Relaxed surfaces of TaMnSi4 (P4/mmm)

Miller indices refer to the conventional cell with roughly a = 3.1 Å, c = 7.8 Å. A slab's termination, or an adsorbate's site, needn't be the most stable one. Unless it was free, the lattice is the bulk crystal's, which may come from another functional.

A (101) slab (6 Mn, 24 Si and 6 Ta atoms), relaxed in RPBE:
36
Lattice="6.3769 0 0 0 8.4764 0 0 0 22.9924" pbc="T T F"
Si 1.594 0.715 7.658
Si 4.783 0.715 7.658
Si 0 4.378 7.701
Si 3.188 4.378 7.701
Ta 0 7.164 8.451
Ta 3.188 7.164 8.451
Mn 1.594 2.871 8.786
Mn 4.783 2.871 8.786
Si 1.594 5.291 9.435
Si 4.783 5.291 9.435
Si 0 1.185 9.55
Si 3.188 1.185 9.55
Si 0 3.467 10.517
Si 3.188 3.467 10.517
Si 1.594 7.867 10.481
Si 4.783 7.867 10.481
Mn 1.594 1.733 11.496
Mn 4.783 1.733 11.496
Ta 0 5.972 11.496
Ta 3.188 5.972 11.496
Si 0 0 12.475
Si 3.188 0 12.475
Si 1.594 4.077 12.511
Si 4.783 4.077 12.511
Si 0 2.282 13.443
Si 3.188 2.282 13.443
Si 1.594 6.652 13.557
Si 4.783 6.652 13.557
Mn 1.594 0.596 14.206
Mn 4.783 0.596 14.206
Ta 0 4.779 14.542
Ta 3.188 4.779 14.542
Si 1.594 2.752 15.334
Si 4.783 2.752 15.334
Si 0 7.566 15.291
Si 3.188 7.566 15.291

A (101) slab with H added as an adsorbate (1 H, 6 Mn, 24 Si and 6 Ta atoms), relaxed in RPBE with the first 20 atoms held:
37
Lattice="6.3769 0 0 0 8.4764 0 0 0 22.9924" pbc="T T F"
Si 1.594 0.715 6.408
Si 4.783 0.715 6.408
Si 0 4.378 6.451
Si 3.188 4.378 6.451
Ta 0 7.164 7.2
Ta 3.188 7.164 7.2
Mn 1.594 2.871 7.536
Mn 4.783 2.871 7.536
Si 1.594 5.291 8.185
Si 4.783 5.291 8.185
Si 0 1.185 8.3
Si 3.188 1.185 8.3
Si 1.594 7.867 9.231
Si 4.783 7.867 9.231
Si 0 3.467 9.267
Si 3.188 3.467 9.267
Mn 1.594 1.733 10.246
Mn 4.783 1.733 10.246
Ta 0 5.972 10.246
Ta 3.188 5.972 10.246
Si 0 0.009 11.203
Si 3.188 8.458 11.237
Si 1.608 4.085 11.255
Si 4.769 4.085 11.255
Si 0 2.293 12.185
Si 3.188 2.29 12.176
Si 1.543 6.668 12.375
Si 4.834 6.668 12.375
Mn 1.6 0.609 12.944
Mn 4.777 0.609 12.944
Ta 0 4.721 13.255
Ta 3.188 4.798 13.31
Si 1.624 2.732 14.089
Si 4.753 2.732 14.089
Si 3.188 7.594 14.053
Si 0 7.717 14.113
H 0 7.172 15.524

A (101) slab with H added as an adsorbate (1 H, 6 Mn, 24 Si and 6 Ta atoms), relaxed in RPBE with the first 20 atoms held:
37
Lattice="6.3769 0 0 0 8.4764 0 0 0 22.9924" pbc="T T F"
Si 1.594 0.715 6.408
Si 4.783 0.715 6.408
Si 0 4.378 6.451
Si 3.188 4.378 6.451
Ta 0 7.164 7.2
Ta 3.188 7.164 7.2
Mn 1.594 2.871 7.536
Mn 4.783 2.871 7.536
Si 1.594 5.291 8.185
Si 4.783 5.291 8.185
Si 0 1.185 8.3
Si 3.188 1.185 8.3
Si 1.594 7.867 9.231
Si 4.783 7.867 9.231
Si 0 3.467 9.267
Si 3.188 3.467 9.267
Mn 1.594 1.733 10.246
Mn 4.783 1.733 10.246
Ta 0 5.972 10.246
Ta 3.188 5.972 10.246
Si 3.188 0.014 11.204
Si 0 8.47 11.235
Si 1.596 4.084 11.261
Si 4.781 4.084 11.261
Si 0 2.29 12.179
Si 3.188 2.291 12.205
Si 1.614 6.659 12.312
Si 4.763 6.659 12.312
Mn 1.584 0.595 12.97
Mn 4.793 0.595 12.97
Ta 0 4.788 13.288
Ta 3.188 4.781 13.305
Si 3.188 7.62 14.012
Si 1.559 2.755 14.102
Si 4.818 2.755 14.102
Si 0 7.544 14.062
H 3.188 6.332 14.963

A (101) slab with H added as an adsorbate (1 H, 6 Mn, 24 Si and 6 Ta atoms), relaxed in RPBE with the first 20 atoms held:
37
Lattice="6.3769 0 0 0 8.4764 0 0 0 22.9924" pbc="T T F"
Si 1.594 0.715 6.408
Si 4.783 0.715 6.408
Si 0 4.378 6.451
Si 3.188 4.378 6.451
Ta 0 7.164 7.2
Ta 3.188 7.164 7.2
Mn 1.594 2.871 7.536
Mn 4.783 2.871 7.536
Si 1.594 5.291 8.185
Si 4.783 5.291 8.185
Si 0 1.185 8.3
Si 3.188 1.185 8.3
Si 1.594 7.867 9.231
Si 4.783 7.867 9.231
Si 0 3.467 9.267
Si 3.188 3.467 9.267
Mn 1.594 1.733 10.246
Mn 4.783 1.733 10.246
Ta 0 5.972 10.246
Ta 3.188 5.972 10.246
Si 3.189 8.471 11.226
Si 6.376 8.471 11.226
Si 1.594 4.079 11.251
Si 4.783 4.083 11.254
Si 0.011 2.281 12.175
Si 3.177 2.281 12.175
Si 1.594 6.641 12.283
Si 4.783 6.649 12.325
Mn 1.594 0.585 12.964
Mn 4.783 0.596 12.986
Ta 0.015 4.765 13.29
Ta 3.173 4.765 13.29
Si 4.783 2.828 14.03
Si 0.048 7.504 14.047
Si 3.14 7.504 14.047
Si 1.594 2.742 14.101
H 4.783 1.249 14.596
